Relaxed crystal structures

La12Cu11AuO36 (P-1), relaxed in r2SCAN:
{"group": "P-1", "cell": {"a": 9.59, "b": 9.589, "c": 9.373, "alpha": 99.83, "beta": 70.05, "gamma": 119.99}, "sites": [["Au", "1a", 0, 0, 0], ["Cu", "2i", 0.582, 0.6645, 0.2518], ["Cu", "2i", 0.1658, 0.3318, 0.4999], ["Cu", "2i", 0.7483, -0.0014, 0.7488], ["Cu", "2i", 0.3336, 0.6665, -0.0011], ["Cu", "2i", 0.9146, 0.334, 0.2519], ["Cu", "1f", 0.5, 0, 0.5], ["La", "2i", 0.8716, -0.0007, 0.3822], ["La", "2i", 0.4582, 0.6656, 0.6242], ["La", "2i", 0.0371, 0.3391, 0.8718], ["La", "2i", 0.6125, -0.0055, 0.1282], ["La", "2i", 0.2081, 0.6663, 0.3776], ["La", "2i", 0.7037, 0.6554, 0.8721], ["O", "2i", 0.1518, 0.0502, 0.1285], ["O", "2i", 0.9069, 0.1449, 0.1275], ["O", "2i", 0.8124, 0.8052, 0.128], ["O", "2i", 0.3122, 0.3719, 0.6231], ["O", "2i", 0.0865, 0.4782, 0.6238], ["O", "2i", 0.9759, 0.1469, 0.6254], ["O", "2i", 0.4747, 0.699, 0.125], ["O", "2i", 0.2592, 0.8175, 0.1248], ["O", "2i", 0.1406, 0.483, 0.1248], ["O", "2i", 0.6422, 0.0376, 0.6241], ["O", "2i", 0.4201, 0.1477, 0.627], ["O", "2i", 0.3111, 0.812, 0.6217], ["O", "2i", 0.8091, 0.3703, 0.1264], ["O", "2i", 0.588, 0.4813, 0.1261], ["O", "2i", 0.4768, 0.149, 0.1259], ["O", "2i", 0.9779, 0.7054, 0.626], ["O", "2i", 0.7539, 0.8159, 0.6216], ["O", "2i", 0.6469, 0.4844, 0.625]]}

La12AgCu11O36 (P-1), relaxed in HSE06:
{"group": "P-1", "cell": {"a": 9.568, "b": 9.569, "c": 9.344, "alpha": 99.84, "beta": 70.03, "gamma": 120}, "sites": [["Ag", "1a", 0, 0, 0], ["Cu", "2i", 0.5815, 0.6637, 0.2517], ["Cu", "2i", 0.166, 0.3325, 0.5], ["Cu", "2i", 0.7475, 0.9984, 0.7486], ["Cu", "2i", 0.3336, 0.6666, -0.0008], ["Cu", "2i", 0.9144, 0.3347, 0.252], ["Cu", "1f", 0.5, 0, 0.5], ["La", "2i", 0.8728, -0.0005, 0.3797], ["La", "2i", 0.4586, 0.6662, 0.6244], ["La", "2i", 0.0383, 0.3359, 0.8736], ["La", "2i", 0.6185, 0.9965, 0.1265], ["La", "2i", 0.2085, 0.6666, 0.3759], ["La", "2i", 0.7063, 0.6605, 0.8738], ["O", "2i", 0.1561, 0.0478, 0.1287], ["O", "2i", 0.9092, 0.1511, 0.129], ["O", "2i", 0.8063, 0.8015, 0.1295], ["O", "2i", 0.3147, 0.3754, 0.6224], ["O", "2i", 0.0834, 0.4773, 0.6244], ["O", "2i", 0.9777, 0.146, 0.6256], ["O", "2i", 0.4772, 0.7037, 0.1245], ["O", "2i", 0.2552, 0.815, 0.1247], ["O", "2i", 0.1435, 0.4815, 0.125], ["O", "2i", 0.6447, 0.0408, 0.6238], ["O", "2i", 0.4172, 0.1458, 0.6268], ["O", "2i", 0.3127, 0.8105, 0.6217], ["O", "2i", 0.8111, 0.3752, 0.1263], ["O", "2i", 0.5832, 0.4782, 0.1263], ["O", "2i", 0.4801, 0.1476, 0.1269], ["O", "2i", 0.9792, 0.7082, 0.6255], ["O", "2i", 0.7517, 0.815, 0.6211], ["O", "2i", 0.648, 0.4822, 0.6259]]}

La12Cu11MnO36 (P-1), relaxed in HSE06:
{"group": "P-1", "cell": {"a": 9.516, "b": 9.5, "c": 9.313, "alpha": 99.91, "beta": 70.28, "gamma": 119.72}, "sites": [["Mn", "1a", 0, 0, 0], ["Cu", "2i", 0.5851, 0.6678, 0.2493], ["Cu", "2i", 0.1644, 0.3318, 0.5012], ["Cu", "2i", 0.7504, -0.0001, 0.7507], ["Cu", "2i", 0.3333, 0.6664, -0.0006], ["Cu", "2i", 0.9168, 0.3325, 0.2502], ["Cu", "1f", 0.5, 0, 0.5], ["La", "2i", 0.8727, -0.0013, 0.3774], ["La", "2i", 0.4589, 0.6648, 0.6238], ["La", "2i", 0.041, 0.3357, 0.874], ["La", "2i", 0.621, 0.9983, 0.1265], ["La", "2i", 0.2094, 0.6658, 0.3753], ["La", "2i", 0.7043, 0.6623, 0.8734], ["O", "2i", 0.1437, 0.0444, 0.1209], ["O", "2i", 0.9155, 0.1383, 0.1239], ["O", "2i", 0.8265, 0.8232, 0.121], ["O", "2i", 0.3084, 0.3713, 0.6251], ["O", "2i", 0.0843, 0.4817, 0.6259], ["O", "2i", 0.9766, 0.1472, 0.6278], ["O", "2i", 0.4758, 0.7047, 0.1248], ["O", "2i", 0.2539, 0.8159, 0.1227], ["O", "2i", 0.1432, 0.4799, 0.1251], ["O", "2i", 0.6445, 0.0388, 0.6268], ["O", "2i", 0.4191, 0.1467, 0.6259], ["O", "2i", 0.3116, 0.8134, 0.6237], ["O", "2i", 0.8114, 0.3713, 0.1253], ["O", "2i", 0.5888, 0.483, 0.1239], ["O", "2i", 0.4764, 0.1487, 0.126], ["O", "2i", 0.9804, 0.7079, 0.6241], ["O", "2i", 0.7541, 0.8153, 0.6238], ["O", "2i", 0.6505, 0.4874, 0.6222]]}

La12Cu11CoO36 (P-1), relaxed in HSE06:
{"group": "P-1", "cell": {"a": 9.522, "b": 9.51, "c": 9.331, "alpha": 99.96, "beta": 69.98, "gamma": 119.98}, "sites": [["Co", "1a", 0, 0, 0], ["Cu", "2i", 0.5836, 0.6661, 0.2503], ["Cu", "2i", 0.1669, 0.3335, 0.4996], ["Cu", "2i", 0.7496, -0.0002, 0.7504], ["Cu", "2i", 0.3329, 0.6668, 0.0001], ["Cu", "2i", 0.9172, 0.3323, 0.2493], ["Cu", "1f", 0.5, 0, 0.5], ["La", "2i", 0.873, -0.0011, 0.3777], ["La", "2i", 0.4582, 0.6671, 0.6248], ["La", "2i", 0.0427, 0.3353, 0.873], ["La", "2i", 0.6242, -0.0012, 0.1252], ["La", "2i", 0.208, 0.667, 0.375], ["La", "2i", 0.7065, 0.6661, 0.8745], ["O", "2i", 0.1498, 0.0391, 0.122], ["O", "2i", 0.9229, 0.144, 0.1246], ["O", "2i", 0.8105, 0.812, 0.1273], ["O", "2i", 0.3133, 0.3728, 0.6221], ["O", "2i", 0.0861, 0.4802, 0.6273], ["O", "2i", 0.9786, 0.1467, 0.625], ["O", "2i", 0.4795, 0.7043, 0.1226], ["O", "2i", 0.2521, 0.8121, 0.1277], ["O", "2i", 0.1453, 0.4792, 0.1248], ["O", "2i", 0.6459, 0.0387, 0.6228], ["O", "2i", 0.4202, 0.1473, 0.626], ["O", "2i", 0.3114, 0.815, 0.6271], ["O", "2i", 0.814, 0.3705, 0.122], ["O", "2i", 0.5861, 0.4784, 0.128], ["O", "2i", 0.4796, 0.1463, 0.1247], ["O", "2i", 0.9802, 0.7064, 0.6231], ["O", "2i", 0.752, 0.8129, 0.6262], ["O", "2i", 0.6464, 0.4806, 0.6254]]}
